Relaxed structures: Ag2B2SSe3

The S and Se atoms of Ag2B2SSe3 were arranged in different patterns on the sites that they share. All patterns used one cell of 16 atoms with 8 of these sites, and the atoms and the lattice relaxed.

Ag2B2SSe3 (C2), C2 order with 50% unlike pairs, relaxed in HSE06 (VASP):
{"group": "C2", "cell": {"a": 10.382, "b": 5.791, "c": 5.629, "beta": 120.54}, "sites": [["Ag", "4c", 0.1144, 0.0066, 0.8699], ["B", "4c", 0.121, 0.4817, 0.3821], ["S", "2b", 0, 0.3255, 0.5], ["Se", "2a", 0, 0.646, 0], ["Se", "4c", 0.245, 0.7397, 0.666]]}

Ag2B2SSe3 (C2), C2 order with 50% unlike pairs, relaxed in PBEsol (VASP):
{"group": "C2", "cell": {"a": 10.314, "b": 5.72, "c": 5.516, "beta": 119.23}, "sites": [["Ag", "4c", 0.1091, 0.013, 0.8854], ["B", "4c", 0.1221, 0.4778, 0.3859], ["S", "2b", 0, 0.3115, 0.5], ["Se", "2a", 0, 0.6424, 0], ["Se", "4c", 0.2373, 0.746, 0.6664]]}

Ag2B2SSe3 (C2), C2 order with 50% unlike pairs, relaxed in r2SCAN (VASP):
{"group": "C2", "cell": {"a": 10.324, "b": 5.813, "c": 5.627, "beta": 120.08}, "sites": [["Ag", "4c", 0.1113, 0.011, 0.8811], ["B", "4c", 0.1214, 0.4791, 0.3837], ["S", "2b", 0, 0.3186, 0.5], ["Se", "2a", 0, 0.642, 0], ["Se", "4c", 0.2396, 0.7433, 0.6634]]}

Ag2B2SSe3 (P1), P1 order with 50% unlike pairs, relaxed in HSE06 (VASP):
16
Lattice="-0.0501 -5.699 -0.0365 -5.2218 2.805 0.3688 0.0512 -2.9142 -9.7742" pbc="T T T"
Ag -1.599 -2.764 -9.001
Se -3.419 -4.391 -7.953
B -4.944 -3.022 -7.594
S -1.258 -6.74 -7.234
B -2.844 -5.85 -6.593
Se -4.326 -1.551 -6.242
Ag -0.929 -2.843 -5.363
Se -2.554 -4.897 -4.761
Ag -4.281 -3.026 -4.015
S -0.849 -1.524 -3.17
B -2.212 -0.188 -2.911
Se -3.93 -1.106 -2.202
B -0.38 -2.882 -1.885
Se -1.818 -4.361 -1.598
Ag -3.723 -2.975 -0.317
Se -0.147 -1.963 -0.019

Ag2B2SSe3 (P1), P1 order with 50% unlike pairs, relaxed in PBEsol (VASP):
16
Lattice="-0.0489 -5.6207 -0.0473 -5.1853 2.7686 0.2975 -0.0884 -2.8914 -9.7194" pbc="T T T"
Ag -1.641 -2.675 -9.057
Se -3.427 -4.305 -7.967
B -5.019 -3.018 -7.608
S -1.35 -6.743 -7.215
B -2.912 -5.804 -6.615
Se -4.463 -1.507 -6.268
Ag -1.059 -2.768 -5.271
Se -2.595 -4.85 -4.785
Ag -4.253 -2.962 -4.132
S -0.81 -1.481 -3.173
B -2.23 -0.214 -2.918
Se -3.933 -1.181 -2.236
B -0.397 -2.862 -1.902
Se -1.92 -4.264 -1.643
Ag -3.789 -2.914 -0.265
Se -0.179 -1.96 -0.02

Ag2B2SSe3 (P1), P1 order with 50% unlike pairs, relaxed in r2SCAN (VASP):
16
Lattice="-0.0608 -5.7114 -0.05 -5.1914 2.8019 0.3697 0.0317 -2.9431 -9.8265" pbc="T T T"
Ag -1.593 -2.729 -9.092
Se -3.379 -4.405 -8.009
B -4.935 -3.068 -7.643
S -1.264 -6.807 -7.273
B -2.844 -5.893 -6.648
Se -4.35 -1.561 -6.298
Ag -0.968 -2.86 -5.343
Se -2.569 -4.938 -4.805
Ag -4.245 -3.009 -4.083
S -0.807 -1.527 -3.193
B -2.198 -0.217 -2.93
Se -3.901 -1.162 -2.2
B -0.377 -2.905 -1.911
Se -1.859 -4.363 -1.646
Ag -3.747 -3.006 -0.257
Se -0.186 -1.983 -0.027

Ag2B2SSe3 (P1), P1 order with 42% unlike pairs, relaxed in HSE06 (VASP):
16
Lattice="-0.0651 -5.7019 -0.0321 -5.3049 2.7918 0.4292 0.1579 -2.9101 -9.6137" pbc="T T T"
Ag -1.535 -3.111 -8.802
S -3.479 -4.412 -7.797
B -4.837 -3.045 -7.546
Se -1.249 -6.736 -7.172
B -2.966 -5.739 -6.493
Se -4.309 -1.551 -6.167
Ag -0.925 -3.003 -5.339
Se -2.708 -4.799 -4.646
Ag -4.356 -2.84 -3.853
Se -0.821 -1.497 -3.147
B -2.265 -0.069 -2.811
Se -3.908 -1.052 -2.005
B -0.298 -2.887 -1.703
Se -1.754 -4.362 -1.428
Ag -3.735 -3.075 -0.233
S -5.326 0.791 0.408

Ag2B2SSe3 (P1), P1 order with 42% unlike pairs, relaxed in PBEsol (VASP):
16
Lattice="-0.1129 -5.6094 -0.0401 -5.301 2.7035 0.3994 0.0857 -2.8743 -9.4702" pbc="T T T"
Ag -1.632 -2.999 -8.576
S -3.533 -4.394 -7.8
B -4.893 -3.046 -7.498
Se -1.255 -6.646 -6.991
B -3.03 -5.65 -6.438
Se -4.269 -1.6 -6.094
Ag -0.928 -3.15 -5.3
Se -2.868 -4.67 -4.599
Ag -4.54 -2.755 -3.75
Se -0.887 -1.513 -3.203
B -2.311 -0.082 -2.804
Se -3.925 -1.073 -1.945
B -0.352 -2.818 -1.691
Se -1.784 -4.325 -1.4
Ag -3.783 -3.151 -0.262
S -0.102 -1.903 -0.027

Ag2B2SSe3 (P1), P1 order with 42% unlike pairs, relaxed in r2SCAN (VASP):
16
Lattice="-0.1028 -5.7123 -0.0422 -5.296 2.7623 0.452 0.1725 -2.9316 -9.6008" pbc="T T T"
Ag -1.545 -3.079 -8.719
S -3.473 -4.465 -7.829
B -4.827 -3.096 -7.544
Se -1.216 -6.762 -7.112
B -2.972 -5.765 -6.494
Se -4.251 -1.604 -6.155
Ag -0.903 -3.145 -5.335
Se -2.792 -4.801 -4.641
Ag -4.438 -2.808 -3.793
Se -0.833 -1.522 -3.194
B -2.265 -0.086 -2.814
Se -3.885 -1.08 -1.949
B -0.315 -2.884 -1.715
Se -1.758 -4.391 -1.43
Ag -3.762 -3.183 -0.224
S -0.081 -1.98 -0.033

Ag2B2SSe3 (C2), C2 order with 33% unlike pairs, relaxed in HSE06 (VASP):
{"group": "C2", "cell": {"a": 10.688, "b": 5.599, "c": 10.69, "beta": 114.3}, "sites": [["Ag", "4c", 0.0526, 0.7771, 0.6849], ["Ag", "4c", 0.06, 0.2413, 0.2011], ["B", "4c", 0.1864, 0.7578, 0.0636], ["B", "4c", 0.1925, 0.2598, 0.5579], ["S", "4c", 0.175, 0.0093, 0.4258], ["Se", "2a", 0, 0.9335, 0], ["Se", "2b", 0, 0.4274, 0.5], ["Se", "4c", 0.1652, 0.5097, 0.9136], ["Se", "4c", 0.2447, 0.5869, 0.2523]]}

Ag2B2SSe3 (C2), C2 order with 33% unlike pairs, relaxed in PBEsol (VASP):
{"group": "C2", "cell": {"a": 10.729, "b": 5.489, "c": 10.714, "beta": 115.47}, "sites": [["Ag", "4c", 0.0503, 0.7844, 0.6852], ["Ag", "4c", 0.0562, 0.2357, 0.2029], ["B", "4c", 0.1859, 0.756, 0.0641], ["B", "4c", 0.1925, 0.2607, 0.5584], ["S", "4c", 0.1732, 0.0099, 0.424], ["Se", "2a", 0, 0.9392, 0], ["Se", "2b", 0, 0.4356, 0.5], ["Se", "4c", 0.163, 0.5104, 0.9095], ["Se", "4c", 0.2427, 0.578, 0.2521]]}

Ag2B2SSe3 (C2), C2 order with 33% unlike pairs, relaxed in r2SCAN (VASP):
{"group": "C2", "cell": {"a": 10.707, "b": 5.599, "c": 10.697, "beta": 114.15}, "sites": [["Ag", "4c", 0.0515, 0.7816, 0.6848], ["Ag", "4c", 0.0577, 0.2378, 0.2024], ["B", "4c", 0.1862, 0.7574, 0.0635], ["B", "4c", 0.1927, 0.2598, 0.5583], ["S", "4c", 0.1748, 0.0094, 0.4255], ["Se", "2a", 0, 0.9355, 0], ["Se", "2b", 0, 0.4298, 0.5], ["Se", "4c", 0.1647, 0.5101, 0.912], ["Se", "4c", 0.2431, 0.5837, 0.252]]}
